Relaxed structures: I41/amd Mo2N(001) on Pa-3 RuSe2(100)

2 cells of Mo2N(001) on 1 of RuSe2(100), with [1-10] along [010]; the film is strained by −1.0% and −1.0% in the plane and +2.5% along its normal. The learned potential PET-MAD placed the film on the substrate, for up to three pairs of terminations. DFT then relaxed up to 6 Å on each side of the interface, with the rest of the substrate held and the rest of the film rigid, and the same atoms of each slab alone.

The interface (24 Mo, 12 N, 16 Ru and 32 Se atoms), relaxed in r2SCAN+rVV10:
84
Lattice="5.9569 0 0 0 5.9569 0 0 0 48" pbc="T T F"
Se 5.226 0.703 6.616
Se 3.707 3.687 6.614
Ru 5.888 2.888 7.436
Ru 3.046 5.866 7.438
Se 2.259 2.216 7.946
Se 0.719 5.192 7.948
Se 5.238 2.257 9.582
Se 3.7 5.235 9.583
Ru 0.002 0.006 10.277
Ru 2.982 2.984 10.276
Se 2.253 0.734 10.994
Se 0.727 3.71 10.993
Se 5.243 0.714 12.547
Se 3.692 3.692 12.547
Ru 2.978 0 13.261
Ru 0 2.978 13.261
Se 2.264 2.264 13.975
Se 0.714 5.243 13.975
Se 5.243 2.264 15.526
Se 3.692 5.243 15.526
Ru 0 0 16.24
Ru 2.978 2.978 16.24
Se 2.264 0.714 16.954
Se 0.714 3.692 16.954
Se 5.243 0.714 18.504
Se 3.692 3.692 18.504
Ru 2.978 0 19.218
Ru 0 2.978 19.218
Se 2.264 2.264 19.932
Se 0.714 5.243 19.932
Se 5.243 2.264 21.483
Se 3.692 5.243 21.483
Ru 0 0 22.197
Ru 2.978 2.978 22.197
Se 2.264 0.714 22.91
Se 0.714 3.692 22.91
Se 3.691 3.683 24.449
Se 5.237 0.712 24.451
Ru 5.946 2.961 25.168
Ru 2.981 5.945 25.177
Se 2.259 2.25 25.867
Se 0.717 5.23 25.877
Se 3.719 5.176 27.434
Se 5.204 2.197 27.477
Ru 2.968 2.965 28.138
Ru 5.953 5.89 28.135
Se 0.742 3.687 28.685
Se 2.249 0.776 28.85
N 4.986 1.625 30.867
N 2.015 4.582 31.047
Mo 0.499 0.16 31.101
Mo 3.398 0.254 31.077
Mo 3.465 3.126 31.062
Mo 0.406 3.177 31.109
Mo 1.962 1.691 32.824
Mo 4.95 4.644 32.816
Mo 4.952 1.635 33.009
Mo 1.981 4.614 33.1
N 3.461 0.165 33.168
N 0.461 3.135 33.224
N 1.971 1.641 34.968
N 4.945 4.617 34.965
Mo 0.472 0.147 35.102
Mo 3.449 3.145 35.098
Mo 3.447 0.141 35.265
Mo 0.476 3.129 35.28
Mo 4.943 1.635 36.978
Mo 1.964 4.613 36.978
Mo 1.98 1.624 37.075
Mo 4.958 4.602 37.075
N 0.474 0.144 37.23
N 3.452 3.123 37.23
N 4.928 1.638 39.075
N 1.95 4.616 39.075
Mo 3.425 0.17 39.211
Mo 0.447 3.148 39.211
Mo 0.491 0.153 39.346
Mo 3.469 3.131 39.346
Mo 5.026 1.576 41.088
Mo 1.947 1.66 41.057
Mo 2.047 4.555 41.088
Mo 4.926 4.638 41.057
N 3.426 0.195 41.399
N 0.448 3.173 41.399

The slab of Pa-3 RuSe2(100) alone (16 Ru and 32 Se atoms), relaxed in r2SCAN+rVV10:
48
Lattice="5.9569 0 0 0 5.9569 0 0 0 35.84" pbc="T T F"
Se 5.226 0.703 6.805
Se 3.707 3.687 6.803
Ru 5.888 2.888 7.625
Ru 3.046 5.866 7.627
Se 2.259 2.216 8.135
Se 0.719 5.192 8.137
Se 5.238 2.257 9.771
Se 3.7 5.235 9.772
Ru 0.002 0.006 10.466
Ru 2.982 2.984 10.465
Se 2.253 0.734 11.183
Se 0.727 3.71 11.182
Se 5.243 0.714 12.737
Se 3.692 3.692 12.737
Ru 2.978 0 13.45
Ru 0 2.978 13.45
Se 2.264 2.264 14.164
Se 0.714 5.243 14.164
Se 5.243 2.264 15.715
Se 3.692 5.243 15.715
Ru 0 0 16.429
Ru 2.978 2.978 16.429
Se 2.264 0.714 17.143
Se 0.714 3.692 17.143
Se 5.243 0.714 18.693
Se 3.692 3.692 18.693
Ru 2.978 0 19.407
Ru 0 2.978 19.407
Se 2.264 2.264 20.121
Se 0.714 5.243 20.121
Se 5.243 2.264 21.672
Se 3.692 5.243 21.672
Ru 0 0 22.386
Ru 2.978 2.978 22.386
Se 2.264 0.714 23.1
Se 0.714 3.692 23.1
Se 5.237 0.716 24.641
Se 3.698 3.695 24.641
Ru 2.98 -0.001 25.365
Ru 5.955 2.978 25.365
Se 2.257 2.252 26.069
Se 0.721 5.231 26.069
Se 5.238 2.213 27.66
Se 3.697 5.192 27.66
Ru 2.924 2.893 28.216
Ru 0.054 5.871 28.216
Se 2.244 0.718 29.022
Se 0.733 3.696 29.023

The strained slab of I41/amd Mo2N(001) alone (24 Mo and 12 N atoms), relaxed in r2SCAN+rVV10:
36
Lattice="5.9569 0 0 0 5.9569 0 0 0 24" pbc="T T F"
N 4.885 1.518 6.692
N 1.906 4.497 6.692
Mo 3.394 0.031 6.999
Mo 0.416 3.009 6.999
Mo 0.415 0.027 7.07
Mo 3.393 3.006 7.07
Mo 1.908 1.517 8.715
Mo 4.886 4.495 8.715
Mo 4.883 1.514 8.875
Mo 1.904 4.492 8.875
N 3.393 0.024 9.029
N 0.414 3.003 9.029
N 1.906 1.512 10.855
N 4.884 4.49 10.855
Mo 0.41 0.029 11
Mo 3.389 3.008 11
Mo 3.392 0.02 11.161
Mo 0.414 2.998 11.161
Mo 4.879 1.512 12.865
Mo 1.901 4.491 12.865
Mo 1.916 1.501 12.962
Mo 4.894 4.48 12.962
N 0.41 0.022 13.116
N 3.389 3 13.116
N 4.865 1.515 14.962
N 1.886 4.494 14.962
Mo 3.362 0.047 15.097
Mo 0.383 3.026 15.097
Mo 0.427 0.031 15.232
Mo 3.405 3.009 15.232
Mo 1.884 1.537 16.944
Mo 4.862 4.516 16.944
Mo 4.962 1.454 16.974
Mo 1.984 4.432 16.974
N 3.363 0.072 17.285
N 0.384 3.051 17.285
